Relaxed surfaces of MgCd2Sb6 (I4122)

Miller indices refer to the conventional cell with roughly a = 8.6 Å, c = 15.1 Å. A slab's termination, or an adsorbate's site, needn't be the most stable one. Unless it was free, the lattice is the bulk crystal's, which may come from another functional.

A (110) slab (16 Cd, 8 Mg and 48 Sb atoms), relaxed in r2SCAN+rVV10:
72
Lattice="12.212 0 0 0 15.0811 0 0 0 26.592" pbc="T T F"
Cd 5.205 3.014 8.366
Cd 7.007 12.067 8.366
Mg 0 0 8.823
Sb 7.549 4.551 8.845
Sb 4.965 5.868 8.767
Sb 7.247 9.213 8.767
Sb 4.663 10.53 8.845
Sb 11.079 3.257 8.931
Sb 1.208 6.807 8.935
Sb 11.004 8.274 8.935
Sb 1.133 11.824 8.931
Sb 4.749 0.383 8.957
Sb 7.463 14.698 8.957
Sb 1.494 2.222 9.084
Sb 10.718 12.859 9.084
Cd 9.357 6.383 10.173
Cd 2.855 8.698 10.173
Cd 9.406 1.447 10.374
Cd 2.806 13.634 10.374
Mg 3.245 4.069 10.555
Mg 8.967 11.012 10.555
Sb 7.386 3.222 11.378
Sb 4.816 6.908 11.439
Sb 7.396 8.173 11.439
Sb 4.826 11.859 11.378
Sb 4.846 1.844 11.454
Sb 7.366 13.237 11.454
Sb 1.295 0.685 11.572
Sb 10.947 4.375 11.556
Sb 1.236 5.74 11.564
Sb 10.976 9.341 11.564
Sb 1.265 10.706 11.556
Sb 10.917 14.396 11.572
Mg 6.106 0 13.241
Cd 6.041 5.017 13.211
Cd 6.171 10.064 13.211
Cd 12.147 2.524 13.381
Mg 0 7.541 13.351
Cd 0.065 12.557 13.381
Sb 7.342 1.8 15.028
Sb 4.841 3.165 15.036
Sb 7.401 6.855 15.02
Sb 4.811 8.226 15.02
Sb 7.371 11.916 15.036
Sb 4.87 13.281 15.028
Sb 10.952 5.697 15.138
Sb 1.26 9.384 15.138
Sb 10.922 0.632 15.153
Sb 1.28 4.319 15.214
Sb 10.932 10.762 15.214
Sb 1.29 14.449 15.153
Mg 9.351 3.471 16.037
Mg 2.861 11.61 16.037
Cd 3.3 6.093 16.218
Cd 8.912 8.988 16.218
Cd 3.251 1.158 16.419
Cd 8.961 13.923 16.419
Sb 7.6 5.319 17.508
Sb 4.612 9.762 17.508
Sb 10.855 7.157 17.635
Sb 1.357 7.924 17.635
Sb 7.314 0.734 17.657
Sb 1.443 2.99 17.747
Sb 4.973 4.283 17.661
Sb 7.239 10.798 17.661
Sb 10.769 12.091 17.747
Sb 4.898 14.347 17.657
Sb 11.071 1.672 17.825
Mg 6.106 7.541 17.769
Sb 1.141 13.409 17.825
Cd 11.311 4.526 18.226
Cd 0.901 10.555 18.226

A (110) slab (8 Cd, 4 Mg and 24 Sb atoms), relaxed in r2SCAN+rVV10 with the first 12 atoms held:
36
Lattice="9.7027 0 0 -2.0177 9.4906 0 0 0 24.8256" pbc="T T F"
Cd 2.919 1.565 10.243
Mg -1.009 4.745 10.243
Cd 4.766 7.926 10.243
Sb 0.319 1.381 11.492
Sb 5.504 1.793 11.517
Sb 6.117 4.559 11.53
Sb 1.568 4.932 11.53
Sb 2.181 7.698 11.517
Sb 7.366 8.11 11.492
Cd 7.77 1.565 13.296
Mg 3.843 4.745 13.296
Cd -0.085 7.926 13.296
Cd 6.513 3.561 7.539
Cd 1.172 5.93 7.539
Sb 8.972 2.546 8.468
Sb -1.287 6.944 8.468
Mg 0 0 8.874
Sb 6.452 0.995 8.893
Sb 1.233 8.496 8.893
Sb 2.615 4.064 8.979
Sb 5.07 5.427 8.979
Sb 1.273 0.69 14.859
Sb 4.518 2.568 14.945
Sb 7.1 3.817 14.942
Sb 0.585 5.674 14.942
Sb 3.167 6.923 14.945
Sb 6.412 8.8 14.859
Mg 4.851 0 16.202
Cd 1.096 3.182 16.52
Cd 6.589 6.309 16.52
Sb 7.452 0.116 17.43
Sb 8.124 2.807 17.361
Sb -0.439 6.684 17.361
Sb 0.233 9.375 17.43
Sb 3.69 3.344 17.55
Sb 3.995 6.147 17.55

A (112) slab (12 Cd, 6 Mg and 36 Sb atoms), relaxed in r2SCAN+rVV10 with the first 20 atoms held:
54
Lattice="9.7027 0 0 0 12.212 0 0 0 28.2431" pbc="T T F"
Sb 1.664 10.925 11.562
Sb 6.214 4.819 11.935
Sb 2.67 7.38 12.329
Cd 0.085 6.106 12.557
Cd 4.937 9.159 12.557
Sb 7.188 7.355 12.741
Sb 3.636 4.832 13.11
Sb 8.153 10.963 13.523
Sb 4.594 1.287 13.935
Mg 2.018 0 14.122
Mg 6.869 3.053 14.122
Sb 9.144 1.287 14.308
Sb 5.585 10.963 14.721
Sb 0.4 4.832 15.133
Sb 6.55 7.355 15.502
Cd 3.95 6.106 15.686
Cd 8.802 9.159 15.686
Sb 1.365 7.38 15.914
Sb 7.524 4.819 16.308
Sb 2.371 10.925 16.681
Sb 0.276 10.863 7.175
Sb 6.445 1.156 7.411
Sb 1.113 1.241 7.915
Sb 7.365 10.825 8.202
Cd 3.83 0.818 8.312
Sb 2.18 4.837 8.61
Cd 8.191 2.678 8.901
Mg 0.862 9.273 9.405
Sb 3.04 7.379 9.483
Sb 8.27 7.55 9.766
Mg 5.662 6.674 9.891
Sb 9.438 4.927 10.022
Sb 4.235 10.899 10.353
Sb 0.708 1.268 10.761
Cd 2.971 3.173 10.789
Cd 7.808 12.096 10.783
Sb 5.233 1.273 11.162
Sb 8.505 1.273 17.081
Sb 3.328 1.268 17.483
Cd 1.065 3.173 17.454
Cd 5.93 12.096 17.46
Sb 9.503 10.899 17.89
Sb 4.3 4.927 18.221
Mg 8.076 6.674 18.352
Sb 5.468 7.55 18.477
Sb 0.995 7.379 18.76
Mg 3.174 9.273 18.838
Cd 5.547 2.678 19.342
Sb 1.855 4.837 19.633
Cd 0.205 0.818 19.931
Sb 6.374 10.825 20.041
Sb 2.923 1.241 20.328
Sb 7.294 1.156 20.832
Sb 3.76 10.863 21.068

A (112) slab (12 Cd, 6 Mg and 36 Sb atoms), relaxed in r2SCAN+rVV10 with the first 20 atoms held:
54
Lattice="9.7027 0 0 0 12.212 0 0 0 28.2431" pbc="T T F"
Sb 1.664 10.925 11.562
Sb 6.214 4.819 11.935
Sb 2.67 7.38 12.329
Cd 0.085 6.106 12.557
Cd 4.937 9.159 12.557
Sb 7.188 7.355 12.741
Sb 3.636 4.832 13.11
Sb 8.153 10.963 13.523
Sb 4.594 1.287 13.935
Mg 2.018 0 14.122
Mg 6.869 3.053 14.122
Sb 9.144 1.287 14.308
Sb 5.585 10.963 14.721
Sb 0.4 4.832 15.133
Sb 6.55 7.355 15.502
Cd 3.95 6.106 15.686
Cd 8.802 9.159 15.686
Sb 1.365 7.38 15.914
Sb 7.524 4.819 16.308
Sb 2.371 10.925 16.681
Sb 0.292 10.862 7.162
Sb 6.482 1.149 7.256
Sb 1.158 1.231 7.917
Sb 7.396 10.858 8.235
Cd 3.905 0.825 8.264
Sb 2.177 4.812 8.626
Cd 8.157 2.636 8.863
Mg 0.896 9.279 9.393
Sb 3.041 7.358 9.486
Sb 8.302 7.552 9.75
Mg 5.675 6.723 9.917
Sb 9.416 4.907 10.003
Sb 4.239 10.9 10.355
Sb 0.707 1.262 10.75
Cd 2.977 3.144 10.796
Cd 7.819 12.067 10.813
Sb 5.243 1.264 11.166
Sb 8.495 1.264 17.077
Cd 1.058 3.144 17.447
Cd 5.919 12.067 17.43
Sb 3.328 1.262 17.494
Sb 9.499 10.9 17.888
Sb 4.322 4.907 18.24
Mg 8.063 6.723 18.326
Sb 5.436 7.552 18.493
Sb 0.995 7.358 18.757
Mg 3.14 9.279 18.85
Cd 5.581 2.636 19.38
Sb 1.858 4.812 19.617
Cd 0.131 0.825 19.979
Sb 6.342 10.858 20.008
Sb 2.878 1.231 20.326
Sb 7.256 1.149 20.987
Sb 3.743 10.862 21.081

A (213) slab (16 Cd, 8 Mg and 48 Sb atoms), relaxed in r2SCAN+rVV10 with the first 36 atoms held:
72
Lattice="9.7027 0 0 3.8425 18.9226 0 0 0 25.2572" pbc="T T F"
Sb 2.293 3.662 10.267
Sb 10.056 9.934 10.252
Sb 8.085 16.246 10.288
Cd 11.635 17.34 11.144
Mg 5.86 4.721 11.16
Cd 3.928 11.024 11.177
Sb 8.437 6.013 11.302
Sb 6.513 12.314 11.275
Sb 4.532 18.595 11.279
Sb 9.427 3.362 11.427
Sb 7.478 9.652 11.393
Sb 5.507 15.939 11.423
Sb 3.284 5.92 11.663
Sb 11.03 12.187 11.668
Sb 9.05 18.516 11.684
Cd 2.941 1.373 11.909
Mg 10.712 7.676 11.926
Cd 8.779 13.98 11.942
Sb 6.214 2.834 13.315
Sb 11.996 15.484 13.33
Sb 4.242 9.145 13.351
Cd 9.788 3.923 14.239
Cd 7.793 10.239 14.206
Mg 5.86 16.543 14.223
Sb 2.67 5.214 14.338
Sb 10.393 11.495 14.341
Sb 8.437 17.835 14.365
Sb 3.636 2.551 14.456
Sb 11.367 8.838 14.485
Sb 9.427 15.183 14.489
Sb 7.188 5.086 14.73
Sb 5.208 11.415 14.746
Sb 12.986 17.741 14.726
Mg 6.869 0.575 14.988
Cd 4.937 6.879 15.005
Cd 2.941 13.195 14.972
Sb 7.981 4.387 7.122
Sb 5.883 10.764 7.094
Sb 4.103 16.938 7.116
Sb 11.239 16.67 8.217
Sb 5.413 4.086 8.255
Sb 1.151 0.28 8.519
Sb 8.872 6.651 8.548
Sb 3.451 10.339 8.467
Sb 6.876 12.984 8.519
Cd 1.882 6.1 8.658
Sb 4.609 6.704 8.704
Cd 7.712 18.705 8.718
Sb 6.621 0.356 8.784
Cd 8.785 2.319 8.81
Cd 6.749 8.683 8.757
Mg 9.528 12.28 8.773
Sb 12.189 13.02 8.906
Mg 4.721 14.857 8.916
Sb 8.213 8.382 16.335
Sb 10.041 2.169 16.522
Sb 6.094 14.865 16.502
Mg 2.292 10.287 16.796
Cd 3.843 4.131 17.121
Mg 7.067 12.353 17.105
Cd 9.405 5.932 17.178
Cd 9.563 16.838 17.156
Cd 5.43 18.662 17.205
Sb 6.644 4.344 17.435
Sb 9.357 10.824 17.361
Sb 12.371 17.003 17.414
Sb 4.885 10.62 17.549
Sb 3.5 14.295 17.535
Sb 7.465 1.642 17.583
Sb 5.71 7.931 17.59
Sb 1.352 4.075 18.393
Sb 7.056 16.765 18.394

A (323) slab (20 Cd, 10 Mg and 60 Sb atoms), relaxed in r2SCAN+rVV10 with the first 33 atoms held:
90
Lattice="15.5973 0 0 -4.9007 16.673 0 0 0 25.1945" pbc="T T F"
Cd 1.816 1.609 11.001
Sb 14.61 2.314 10.972
Cd 5.355 7.207 10.978
Sb 2.542 7.874 10.983
Mg 8.934 12.745 10.989
Sb 6.136 13.452 11.005
Sb 1.163 5.401 11.09
Sb 4.767 10.973 11.088
Sb 8.315 16.52 11.055
Cd 12.005 3.429 11.541
Sb 8.774 5.522 11.514
Cd -0.053 9.028 11.518
Mg 3.526 14.565 11.53
Sb 0.329 16.668 11.529
Sb -3.259 11.091 11.553
Sb 7.831 0.54 12.51
Sb 11.365 6.073 12.518
Sb -0.664 11.663 12.538
Sb 8.574 9.596 13.134
Cd -0.681 14.49 13.14
Sb -3.494 15.156 13.146
Mg 7.799 3.354 13.151
Sb 5.001 4.061 13.167
Sb 7.18 7.13 13.218
Cd 11.377 8.891 13.163
Sb 3.631 1.582 13.25
Sb 10.725 12.684 13.252
Sb 11.203 1.701 13.715
Mg 2.39 5.175 13.692
Sb -0.807 7.278 13.691
Cd 5.969 10.712 13.703
Sb 2.738 12.804 13.676
Cd 9.508 16.311 13.68
Sb 12.277 2.267 7.15
Sb 0.271 7.825 7.077
Sb 3.885 13.28 7.164
Cd 2.122 5.746 7.806
Mg 14.205 0.35 8.141
Sb -0.678 2.957 8.129
Sb 2.907 8.406 8.161
Sb 6.492 13.685 8.175
Cd 6.465 16.483 8.6
Cd 3.034 11.218 8.813
Sb 2.179 14.769 8.826
Sb 10.587 3.556 9.014
Mg -0.761 5.748 8.981
Sb -1.474 9.083 8.957
Sb 8.648 0.328 9.231
Sb 12.054 5.927 9.252
Sb 6.268 9.353 9.297
Sb 0.185 11.323 9.31
Sb 2.833 3.684 9.414
Sb 10.003 14.747 9.378
Cd 6.583 2.004 9.869
Cd -1.895 13.046 9.862
Mg 10.017 7.577 10.08
Sb 5.377 4.425 10.338
Sb 8.807 10.013 10.289
Sb -3.068 15.495 10.318
Sb 1.835 7.822 14.602
Sb 13.83 2.314 14.65
Sb 5.378 13.369 14.742
Sb 1.096 14.566 15.343
Sb 7.546 0.235 15.375
Sb 9.595 3.316 15.363
Sb 11.018 5.695 15.394
Sb -2.416 8.864 15.371
Mg 1.919 10.538 15.409
Sb -0.926 11.212 15.405
Mg -3.061 13.059 15.467
Cd 13.869 5.137 15.586
Cd 8.93 7.591 15.63
Cd 5.501 16.21 15.576
Cd 5.486 2.135 15.694
Sb 1.739 3.435 15.901
Sb 5.324 8.953 15.92
Sb 8.957 14.606 15.933
Cd 8.051 11.929 16.271
Mg 0.412 1.027 16.744
Cd 4.059 6.504 16.799
Cd 2.668 13.138 17.067
Sb -4.123 14.946 17.165
Sb 4.127 3.781 17.412
Sb 1.435 7.53 17.408
Sb 7.734 9.396 17.369
Sb 13.424 1.976 17.457
Sb 0.14 5.023 17.647
Sb 5.34 12.903 17.62
Sb 7.314 16.115 17.695
Sb 3.735 10.463 17.758

A (111) slab (16 Cd, 8 Mg and 48 Sb atoms), relaxed in r2SCAN+rVV10 with the first 30 atoms held:
72
Lattice="12.212 0 0 -6.106 16.2703 0 0 0 27.0902" pbc="T T F"
Mg 3.053 2.349 11.435
Sb -4.832 15.232 11.411
Sb 1.274 5.737 11.459
Sb 4.819 0.119 11.92
Sb -1.274 6.888 11.925
Cd 6.106 11.674 11.917
Sb 7.355 1.295 12.382
Cd 9.159 4.654 12.368
Sb 7.393 8.074 12.365
Sb 10.963 2.447 12.849
Mg 0 13.979 12.85
Sb 4.857 9.241 12.851
Sb 1.287 3.613 13.335
Cd 3.053 7.034 13.331
Sb 1.249 10.392 13.317
Cd 0 0.013 13.783
Sb 4.832 4.799 13.774
Sb -1.287 11.569 13.779
Sb 7.38 5.951 14.241
Mg -3.053 9.338 14.265
Sb 7.38 12.726 14.289
Cd 6.106 2.393 14.746
Sb -1.287 7.108 14.75
Sb 4.832 13.878 14.755
Sb 1.249 8.285 15.212
Cd 3.053 11.643 15.198
Sb 1.287 15.063 15.194
Mg 0 4.698 15.68
Sb 4.857 9.436 15.678
Sb -1.249 16.23 15.681
Sb 7.402 12.362 7.569
Sb 4.923 13.818 7.903
Sb 1.079 14.909 8.426
Mg -4.751 15.057 8.409
Sb -0.875 11.282 9.147
Sb -1.426 16.063 9.077
Mg 3.441 11.88 9.313
Cd -2.605 13.449 9.413
Sb 4.898 9.541 9.544
Sb 1.269 1.24 9.574
Sb 7.551 10.465 9.656
Cd -0.633 4.466 9.922
Sb 10.791 1.883 10.03
Sb 7.467 3.366 10.428
Sb 1.106 12.869 10.41
Cd 2.648 16.017 10.429
Mg 5.442 7.067 10.639
Sb 4.833 14.122 10.804
Sb 4.913 4.408 10.914
Cd -0.749 9.582 11.259
Sb 1.263 1.052 16.085
Sb 7.362 10.554 16.08
Cd 5.352 6.732 16.293
Cd -3.223 14.131 16.363
Sb 10.917 2.317 16.544
Sb -1.358 11.888 16.595
Cd 3.368 2.793 17.044
Sb 1.263 12.796 17.048
Sb 7.319 3.517 17.068
Mg 9.241 0.083 17.167
Cd -1.033 9.175 17.194
Sb 4.839 14.1 17.586
Sb 5.007 4.751 18.166
Sb 1.159 6.246 18.2
Sb -4.947 15.409 18.162
Cd 9.522 4.847 18.276
Cd 0.659 15 18.511
Sb 4.642 0.488 18.559
Sb 1.175 3.615 18.896
Sb -1.357 7.16 19.015
Sb 7.326 1.518 19.1
Sb 10.837 2.578 19.407
